Relaxed structures from a DFT study of Sn on Rh's site at the 1/2⟨110⟩ 60° dislocation in Rh (Fm-3m)

They can include metastable forms and reference structures, such as a clean host or a free molecule. Learned potentials proposed many of the starting structures, and made any amorphous part.

The defect in the dipole's cell (Rh629Sn), relaxed in PBEsol with the first 420 atoms held:
630
Lattice="40.6923 0 -0.6684 1.2043 26.2167 0.6924 0 0 8.0214" pbc="T T T"
Rh 19.523 1.009 -0.283
Rh 39.639 9.877 -0.299
Rh 21.156 3.115 -0.21
Rh 22.783 5.244 -0.15
Rh 38.204 7.618 -0.202
Rh 35.098 9.699 -0.171
Rh 27.461 5.187 -0.125
Rh 32.133 5.243 -0.098
Rh 36.815 5.379 -0.078
Rh 24.398 7.395 -0.107
Rh 29.011 7.377 -0.102
Rh 19.806 7.525 -0.113
Rh 33.62 7.463 -0.122
Rh 25.966 9.565 -0.075
Rh 30.534 9.587 -0.102
Rh 21.406 9.667 -0.066
Rh 40.088 3.338 0.003
Rh 22.964 11.813 -0.026
Rh 24.514 13.964 0.006
Rh 2.021 7.829 0.24
Rh 22.22 22.829 0.285
Rh 0.868 5.543 0.703
Rh 2.701 1.299 0.774
Rh 7.524 1.367 0.937
Rh 4.237 3.482 0.891
Rh 17.13 1.117 1.041
Rh 12.33 1.321 1.006
Rh 9.119 3.534 1.036
Rh 40.47 7.722 1.049
Rh 21.91 0.917 1.071
Rh 23.523 3.05 1.142
Rh 18.78 3.206 1.115
Rh 13.991 3.427 1.091
Rh 5.761 5.64 1.101
Rh 37.373 9.78 1.11
Rh 25.124 5.201 1.198
Rh 29.797 5.202 1.227
Rh 20.435 5.313 1.179
Rh 34.471 5.305 1.249
Rh 15.682 5.508 1.171
Rh 10.679 5.668 1.161
Rh 22.096 7.448 1.227
Rh 26.704 7.371 1.234
Rh 31.317 7.41 1.23
Rh 35.918 7.533 1.186
Rh 17.535 7.624 1.223
Rh 13.092 7.872 1.235
Rh 32.817 9.634 1.207
Rh 39.172 5.462 1.281
Rh 8.712 7.89 1.279
Rh 23.683 9.601 1.267
Rh 28.251 9.561 1.252
Rh 19.139 9.757 1.275
Rh 14.644 9.988 1.295
Rh 10.167 10.113 1.344
Rh 25.233 11.763 1.299
Rh 20.701 11.896 1.32
Rh 16.198 12.118 1.341
Rh 4.257 7.856 1.431
Rh 5.706 10.07 1.444
Rh 7.198 12.293 1.428
Rh 11.697 12.292 1.371
Rh 22.263 14.033 1.359
Rh 17.765 14.255 1.383
Rh 13.247 14.443 1.402
Rh 8.709 14.504 1.432
Rh 19.325 16.389 1.43
Rh 14.805 16.59 1.442
Rh 2.382 25.305 1.436
Rh 2.685 12.212 1.54
Rh 4.172 14.444 1.496
Rh 5.676 16.668 1.478
Rh 10.244 16.691 1.451
Rh 20.916 18.511 1.486
Rh 16.405 18.732 1.489
Rh 7.199 18.879 1.478
Rh 11.812 18.861 1.483
Rh 18.137 20.854 1.539
Rh 4.077 21.012 1.474
Rh 13.427 21.012 1.526
Rh 8.749 21.069 1.501
Rh 5.6 23.218 1.488
Rh 7.151 25.407 1.544
Rh 1.209 9.975 1.613
Rh 19.818 22.943 1.608
Rh 15.054 23.141 1.586
Rh 10.326 23.24 1.551
Rh 11.919 25.398 1.622
Rh 21.478 25.03 1.687
Rh 16.687 25.248 1.658
Rh 0.304 1.219 2.051
Rh 1.797 3.434 2.077
Rh 5.11 1.342 2.204
Rh 9.931 1.367 2.315
Rh 6.673 3.512 2.323
Rh 3.327 5.594 2.303
Rh 41.111 12.137 2.288
Rh 19.523 1.009 2.391
Rh 14.732 1.227 2.363
Rh 16.392 3.313 2.441
Rh 11.568 3.517 2.406
Rh 39.639 9.877 2.374
Rh 21.156 3.115 2.464
Rh 22.783 5.244 2.524
Rh 27.461 5.187 2.549
Rh 18.073 5.403 2.511
Rh 13.223 5.612 2.504
Rh 8.193 5.663 2.482
Rh 38.204 7.618 2.472
Rh 35.098 9.699 2.502
Rh 32.133 5.243 2.576
Rh 36.815 5.379 2.596
Rh 24.398 7.395 2.567
Rh 29.011 7.377 2.572
Rh 19.806 7.525 2.561
Rh 33.62 7.463 2.552
Rh 15.296 7.746 2.563
Rh 10.905 7.923 2.589
Rh 25.966 9.565 2.599
Rh 30.534 9.587 2.572
Rh 21.406 9.667 2.608
Rh 16.886 9.868 2.619
Rh 22.964 11.813 2.648
Rh 40.088 3.338 2.677
Rh 6.492 7.859 2.666
Rh 7.936 10.096 2.723
Rh 12.404 10.082 2.652
Rh 18.446 12.002 2.666
Rh 13.949 12.223 2.691
Rh 9.446 12.31 2.731
Rh 24.514 13.964 2.68
Rh 20.013 14.139 2.709
Rh 15.511 14.36 2.73
Rh 4.946 12.263 2.812
Rh 6.442 14.485 2.795
Rh 10.978 14.492 2.751
Rh 21.568 16.268 2.755
Rh 17.072 16.499 2.775
Rh 3.393 16.621 2.843
Rh 7.96 16.694 2.798
Rh 12.528 16.655 2.783
Rh 18.676 18.633 2.826
Rh 4.893 18.845 2.82
Rh 14.114 18.809 2.823
Rh 9.506 18.885 2.816
Rh 6.413 21.054 2.822
Rh 3.238 23.165 2.794
Rh 4.764 25.371 2.82
Rh 2.021 7.829 2.913
Rh 3.464 10.04 2.855
Rh 1.901 14.385 2.884
Rh 20.527 20.749 2.879
Rh 15.775 20.943 2.871
Rh 11.086 21.055 2.852
Rh 17.43 23.051 2.935
Rh 7.963 23.243 2.859
Rh 12.687 23.206 2.908
Rh 9.538 25.418 2.928
Rh 22.22 22.829 2.959
Rh 19.08 25.14 3.009
Rh 14.3 25.339 2.979
Rh 2.701 1.299 3.447
Rh 0.868 5.543 3.376
Rh 7.524 1.367 3.611
Rh 4.237 3.482 3.565
Rh 21.91 0.917 3.744
Rh 17.13 1.117 3.714
Rh 12.33 1.321 3.679
Rh 9.119 3.534 3.71
Rh 40.47 7.722 3.722
Rh 23.523 3.05 3.816
Rh 18.78 3.206 3.788
Rh 13.991 3.427 3.765
Rh 15.682 5.508 3.845
Rh 5.761 5.64 3.775
Rh 10.679 5.668 3.835
Rh 37.373 9.78 3.784
Rh 25.124 5.201 3.871
Rh 29.797 5.202 3.901
Rh 20.435 5.313 3.852
Rh 34.471 5.305 3.923
Rh 22.096 7.448 3.901
Rh 26.704 7.371 3.908
Rh 31.317 7.41 3.904
Rh 35.918 7.533 3.86
Rh 17.535 7.624 3.897
Rh 13.092 7.872 3.909
Rh 23.683 9.601 3.941
Rh 28.251 9.561 3.926
Rh 32.817 9.634 3.881
Rh 19.139 9.757 3.949
Rh 39.172 5.462 3.955
Rh 8.712 7.89 3.953
Rh 14.644 9.988 3.969
Rh 10.167 10.113 4.018
Rh 25.233 11.763 3.972
Rh 20.7 11.896 3.994
Rh 16.198 12.118 4.015
Rh 11.697 12.292 4.044
Rh 22.263 14.033 4.033
Rh 4.257 7.856 4.105
Rh 5.706 10.07 4.117
Rh 7.198 12.293 4.102
Rh 17.765 14.255 4.057
Rh 13.247 14.443 4.076
Rh 8.709 14.504 4.106
Rh 19.325 16.389 4.104
Rh 14.805 16.59 4.116
Rh 10.244 16.691 4.125
Rh 4.077 21.012 4.148
Rh 2.382 25.305 4.11
Rh 2.685 12.212 4.213
Rh 4.172 14.444 4.17
Rh 5.676 16.668 4.152
Rh 20.916 18.511 4.16
Rh 16.405 18.732 4.162
Rh 7.199 18.879 4.152
Rh 11.812 18.861 4.156
Rh 18.137 20.854 4.213
Rh 13.427 21.012 4.2
Rh 8.749 21.069 4.175
Rh 5.6 23.218 4.161
Rh 10.326 23.24 4.225
Rh 7.151 25.407 4.217
Rh 1.209 9.975 4.286
Rh 19.818 22.943 4.282
Rh 15.054 23.141 4.26
Rh 16.687 25.248 4.332
Rh 11.919 25.398 4.295
Rh 21.478 25.03 4.36
Rh 0.304 1.219 4.725
Rh 1.797 3.434 4.751
Rh 5.11 1.342 4.877
Rh 14.732 1.227 5.036
Rh 9.931 1.367 4.989
Rh 6.672 3.512 4.996
Rh 3.327 5.594 4.977
Rh 39.639 9.877 5.048
Rh 41.111 12.137 4.962
Rh 19.523 1.009 5.065
Rh 21.156 3.115 5.138
Rh 16.392 3.313 5.115
Rh 11.568 3.517 5.079
Rh 38.204 7.618 5.146
Rh 22.783 5.244 5.198
Rh 27.461 5.187 5.223
Rh 32.133 5.243 5.25
Rh 18.073 5.403 5.184
Rh 13.223 5.612 5.177
Rh 8.193 5.663 5.156
Rh 24.398 7.395 5.241
Rh 29.011 7.377 5.246
Rh 19.806 7.525 5.234
Rh 33.62 7.463 5.226
Rh 15.296 7.746 5.237
Rh 30.534 9.587 5.246
Rh 35.098 9.699 5.176
Rh 40.088 3.338 5.35
Rh 36.815 5.379 5.27
Rh 6.492 7.859 5.34
Rh 10.905 7.923 5.263
Rh 25.966 9.565 5.272
Rh 21.406 9.667 5.282
Rh 16.886 9.868 5.293
Rh 12.404 10.082 5.325
Rh 22.964 11.813 5.321
Rh 18.446 12.002 5.34
Rh 7.936 10.096 5.397
Rh 13.949 12.223 5.365
Rh 9.446 12.31 5.404
Rh 24.514 13.964 5.353
Rh 20.013 14.139 5.382
Rh 15.511 14.36 5.403
Rh 10.978 14.492 5.425
Rh 21.568 16.268 5.429
Rh 17.072 16.499 5.448
Rh 3.464 10.04 5.529
Rh 4.946 12.263 5.486
Rh 6.442 14.485 5.469
Rh 3.393 16.621 5.517
Rh 7.96 16.694 5.472
Rh 12.528 16.655 5.456
Rh 18.676 18.633 5.5
Rh 4.893 18.845 5.494
Rh 14.114 18.809 5.497
Rh 9.506 18.885 5.49
Rh 15.775 20.943 5.544
Rh 6.413 21.054 5.496
Rh 11.086 21.055 5.526
Rh 3.238 23.165 5.468
Rh 7.963 23.243 5.533
Rh 4.764 25.371 5.494
Rh 2.021 7.829 5.587
Rh 1.901 14.385 5.557
Rh 20.527 20.749 5.552
Rh 22.22 22.829 5.633
Rh 17.43 23.051 5.608
Rh 12.687 23.206 5.582
Rh 9.538 25.418 5.602
Rh 19.08 25.14 5.682
Rh 14.3 25.339 5.653
Rh 0.868 5.543 6.05
Rh 2.701 1.299 6.121
Rh 4.237 3.482 6.239
Rh 7.524 1.367 6.284
Rh 21.91 0.917 6.418
Rh 17.13 1.117 6.388
Rh 12.33 1.321 6.353
Rh 13.991 3.427 6.438
Rh 9.119 3.534 6.383
Rh 5.761 5.64 6.449
Rh 40.47 7.722 6.396
Rh 23.523 3.05 6.489
Rh 18.78 3.206 6.462
Rh 25.124 5.201 6.545
Rh 20.435 5.313 6.526
Rh 15.682 5.508 6.518
Rh 10.679 5.668 6.509
Rh 35.918 7.533 6.533
Rh 37.373 9.78 6.457
Rh 29.797 5.202 6.575
Rh 34.471 5.305 6.596
Rh 39.172 5.462 6.629
Rh 22.096 7.448 6.574
Rh 26.704 7.371 6.581
Rh 31.317 7.41 6.577
Rh 17.535 7.624 6.571
Rh 8.712 7.89 6.627
Rh 13.092 7.872 6.583
Rh 23.683 9.601 6.614
Rh 28.251 9.561 6.599
Rh 32.817 9.634 6.554
Rh 19.139 9.757 6.622
Rh 14.644 9.988 6.643
Rh 25.233 11.763 6.646
Rh 10.167 10.113 6.691
Rh 20.701 11.896 6.667
Rh 16.198 12.118 6.689
Rh 11.697 12.292 6.718
Rh 22.263 14.033 6.706
Rh 17.765 14.255 6.731
Rh 4.257 7.856 6.778
Rh 5.706 10.071 6.791
Rh 7.198 12.293 6.775
Rh 4.172 14.444 6.843
Rh 13.247 14.443 6.75
Rh 8.709 14.504 6.78
Rh 19.325 16.389 6.778
Rh 14.805 16.59 6.79
Rh 5.676 16.668 6.826
Rh 10.244 16.691 6.799
Rh 20.916 18.511 6.834
Rh 16.405 18.732 6.836
Rh 7.199 18.879 6.826
Rh 11.812 18.861 6.83
Rh 4.077 21.012 6.821
Rh 8.749 21.069 6.848
Rh 5.6 23.218 6.835
Rh 2.382 25.305 6.784
Rh 2.685 12.212 6.887
Rh 18.137 20.854 6.886
Rh 13.427 21.012 6.874
Rh 15.054 23.141 6.934
Rh 10.326 23.24 6.898
Rh 7.151 25.407 6.891
Rh 1.209 9.975 6.96
Rh 19.818 22.943 6.956
Rh 21.478 25.03 7.035
Rh 16.687 25.248 7.006
Rh 11.919 25.398 6.969
Rh 0.304 1.219 7.398
Rh 1.797 3.434 7.424
Rh 5.11 1.342 7.551
Rh 41.111 12.137 7.635
Rh 14.732 1.227 7.71
Rh 9.931 1.367 7.662
Rh 6.672 3.512 7.67
Rh 3.327 5.594 7.651
Rh 16.392 3.313 7.788
Rh 11.568 3.517 7.753
Rh 8.193 5.663 7.829
Rh 18.073 5.403 7.858
Rh 13.223 5.612 7.851
Rh 15.296 7.746 7.911
Rh 10.905 7.924 7.936
Rh 6.492 7.859 8.014
Rh 16.886 9.868 7.967
Rh 12.404 10.082 7.999
Rh 18.446 12.002 8.014
Rh 13.949 12.223 8.038
Rh 7.936 10.096 8.07
Rh 9.446 12.31 8.078
Rh 20.013 14.139 8.057
Rh 15.511 14.36 8.078
Rh 6.442 14.485 8.143
Rh 10.978 14.492 8.1
Rh 21.568 16.268 8.102
Rh 17.072 16.499 8.123
Rh 7.96 16.694 8.146
Rh 12.528 16.655 8.131
Rh 3.238 23.165 8.142
Rh 3.464 10.04 8.202
Rh 4.946 12.263 8.16
Rh 1.901 14.385 8.232
Rh 3.393 16.621 8.191
Rh 18.676 18.633 8.174
Rh 4.893 18.845 8.168
Rh 14.114 18.809 8.171
Rh 9.506 18.885 8.164
Rh 20.527 20.749 8.227
Rh 15.775 20.943 8.219
Rh 6.413 21.054 8.171
Rh 11.086 21.055 8.2
Rh 7.963 23.243 8.207
Rh 4.764 25.371 8.168
Rh 17.43 23.051 8.283
Rh 12.687 23.206 8.256
Rh 14.3 25.339 8.327
Rh 9.538 25.418 8.276
Rh 19.08 25.14 8.357
Rh 24.287 0.862 -0.248
Rh 29.053 0.855 -0.17
Rh 25.884 3.019 -0.177
Rh 36.581 11.945 -0.236
Rh 33.527 14.038 -0.167
Rh 33.826 0.95 -0.052
Rh 30.61 3.037 -0.109
Rh 35.337 3.164 -0.054
Rh 27.502 11.75 -0.057
Rh 32.039 11.808 -0.121
Rh 29.014 13.96 -0.053
Rh 38.603 1.127 0.009
Rh 26.043 16.139 0.032
Rh 23.12 18.384 0.14
Rh 27.496 18.361 0.096
Rh 25.507 20.588 0.212
Rh 30.367 20.612 0.25
Rh 27.074 22.725 0.333
Rh 23.875 24.937 0.369
Rh 28.676 24.894 0.432
Rh 31.926 22.807 0.495
Rh 33.508 24.952 0.618
Rh 36.83 22.922 0.724
Rh 38.311 25.135 0.71
Rh 35.427 20.694 0.774
Rh 40.102 20.876 0.795
Rh 41.57 23.094 0.769
Rh 40.325 14.305 0.941
Rh 38.703 18.637 0.907
Rh 38.846 12.042 1.029
Rh 37.267 16.377 1.002
Rh 26.666 0.845 1.116
Rh 35.795 14.111 1.09
Rh 34.198 18.411 1.113
Rh 31.448 0.884 1.238
Rh 28.246 3.015 1.191
Rh 34.311 11.867 1.164
Rh 31.267 13.984 1.236
Rh 32.751 16.198 1.191
Rh 36.21 1.034 1.317
Rh 32.972 3.09 1.259
Rh 37.708 3.247 1.308
Rh 29.769 11.768 1.254
Rh 26.765 13.943 1.319
Rh 28.274 16.155 1.325
Rh 23.806 16.172 1.398
Rh 29.714 18.39 1.384
Rh 1.114 16.555 1.547
Rh 25.305 18.329 1.46
Rh 2.592 18.791 1.499
Rh 22.977 20.643 1.546
Rh 27.975 20.592 1.568
Rh 24.632 22.741 1.643
Rh 32.888 20.649 1.738
Rh 29.513 22.743 1.718
Rh 26.271 24.894 1.729
Rh 31.083 24.925 1.848
Rh 34.419 22.808 2.005
Rh 35.906 25.034 2.009
Rh 37.767 20.792 2.133
Rh 39.204 23.013 2.085
Rh 40.695 25.224 2.074
Rh 40.99 18.721 2.195
Rh 38.061 14.208 2.347
Rh 39.532 16.473 2.269
Rh 36.435 18.539 2.321
Rh 24.287 0.861 2.426
Rh 36.581 11.946 2.438
Rh 35.007 16.273 2.429
Rh 29.057 0.848 2.502
Rh 25.883 3.018 2.497
Rh 33.528 14.035 2.509
Rh 33.827 0.947 2.621
Rh 30.609 3.038 2.565
Rh 35.336 3.163 2.62
Rh 27.502 11.749 2.617
Rh 32.039 11.807 2.553
Rh 29.014 13.959 2.621
Rh 30.507 16.177 2.602
Rh 31.954 18.395 2.615
Rh 38.6 1.126 2.683
Rh 26.043 16.138 2.705
Rh 23.12 18.384 2.814
Rh 27.496 18.353 2.767
Rh 1.745 20.95 2.807
Rh 25.523 20.589 2.887
Rh 30.436 20.612 2.924
Rh 27.072 22.732 3.007
Rh 23.876 24.937 3.043
Rh 28.669 24.896 3.103
Rh 31.962 22.764 3.153
Rh 33.505 24.946 3.292
Rh 35.371 20.7 3.409
Rh 36.819 22.917 3.396
Rh 41.572 23.093 3.443
Rh 38.304 25.133 3.382
Rh 40.096 20.876 3.47
Rh 40.325 14.305 3.615
Rh 38.705 18.633 3.579
Rh 38.846 12.042 3.703
Rh 37.27 16.374 3.673
Rh 26.667 0.844 3.792
Rh 34.311 11.868 3.838
Rh 35.796 14.114 3.763
Rh 34.193 18.412 3.787
Rh 31.448 0.882 3.912
Rh 28.245 3.016 3.862
Rh 32.972 3.09 3.932
Rh 29.769 11.769 3.927
Rh 31.265 13.986 3.909
Rh 32.747 16.207 3.866
Rh 36.209 1.033 3.989
Rh 37.708 3.247 3.981
Rh 26.764 13.942 3.992
Rh 28.275 16.153 3.998
Rh 29.712 18.393 4.049
Rh 23.807 16.173 4.072
Rh 25.305 18.33 4.134
Rh 1.114 16.555 4.221
Rh 2.592 18.791 4.172
Rh 22.979 20.643 4.218
Rh 27.975 20.592 4.225
Rh 24.632 22.742 4.316
Rh 32.873 20.641 4.4
Rh 29.512 22.749 4.38
Rh 26.271 24.893 4.405
Rh 31.073 24.933 4.502
Rh 34.413 22.806 4.685
Rh 35.903 25.031 4.685
Rh 40.695 25.224 4.747
Rh 37.764 20.793 4.792
Rh 39.204 23.014 4.757
Rh 39.533 16.473 4.944
Rh 40.99 18.721 4.87
Rh 38.061 14.209 5.022
Rh 36.435 18.532 4.99
Rh 24.288 0.862 5.1
Rh 36.581 11.945 5.111
Rh 35.01 16.257 5.094
Rh 29.053 0.857 5.178
Rh 25.884 3.018 5.171
Rh 30.61 3.037 5.238
Rh 32.039 11.808 5.226
Rh 33.526 14.036 5.182
Rh 33.826 0.949 5.293
Rh 35.337 3.163 5.293
Rh 27.501 11.749 5.291
Rh 29.012 13.956 5.294
Rh 30.504 16.175 5.279
Rh 31.937 18.382 5.281
Rh 38.602 1.127 5.356
Rh 26.043 16.139 5.379
Rh 27.497 18.358 5.439
Rh 23.12 18.384 5.488
Rh 1.745 20.95 5.479
Rh 25.509 20.588 5.563
Rh 30.365 20.606 5.582
Rh 27.075 22.724 5.681
Rh 23.875 24.937 5.717
Rh 31.919 22.812 5.804
Rh 28.673 24.896 5.778
Rh 33.508 24.95 5.966
Rh 35.429 20.69 6.088
Rh 40.102 20.876 6.143
Rh 36.827 22.922 6.068
Rh 41.57 23.094 6.116
Rh 38.312 25.136 6.054
Rh 40.326 14.305 6.289
Rh 37.267 16.376 6.349
Rh 38.703 18.637 6.253
Rh 38.846 12.042 6.377
Rh 35.796 14.11 6.437
Rh 34.213 18.381 6.446
Rh 26.668 0.842 6.465
Rh 28.247 3.014 6.538
Rh 34.311 11.867 6.513
Rh 32.747 16.21 6.539
Rh 31.444 0.882 6.585
Rh 32.972 3.089 6.606
Rh 29.768 11.767 6.601
Rh 31.266 13.983 6.582
Rh 36.21 1.034 6.664
Rh 37.708 3.246 6.655
Rh 26.765 13.943 6.666
Rh 23.807 16.173 6.745
Rh 28.272 16.155 6.672
Rh 29.713 18.384 6.729
Rh 25.306 18.329 6.807
Rh 2.592 18.791 6.846
Rh 1.114 16.555 6.895
Rh 22.982 20.644 6.893
Rh 27.989 20.59 6.907
Rh 24.635 22.743 6.99
Sn 32.9 20.666 7.077
Rh 29.516 22.752 7.059
Rh 26.271 24.893 7.078
Rh 31.09 24.92 7.186
Rh 34.462 22.847 7.363
Rh 39.202 23.011 7.432
Rh 35.929 25.052 7.357
Rh 40.694 25.224 7.421
Rh 40.989 18.721 7.543
Rh 37.759 20.794 7.474
Rh 39.531 16.474 7.617
Rh 38.06 14.21 7.696
Rh 36.435 18.539 7.666
Rh 35.007 16.264 7.778
Rh 30.504 16.166 7.948
Rh 31.938 18.387 7.985
Rh 1.744 20.95 8.154
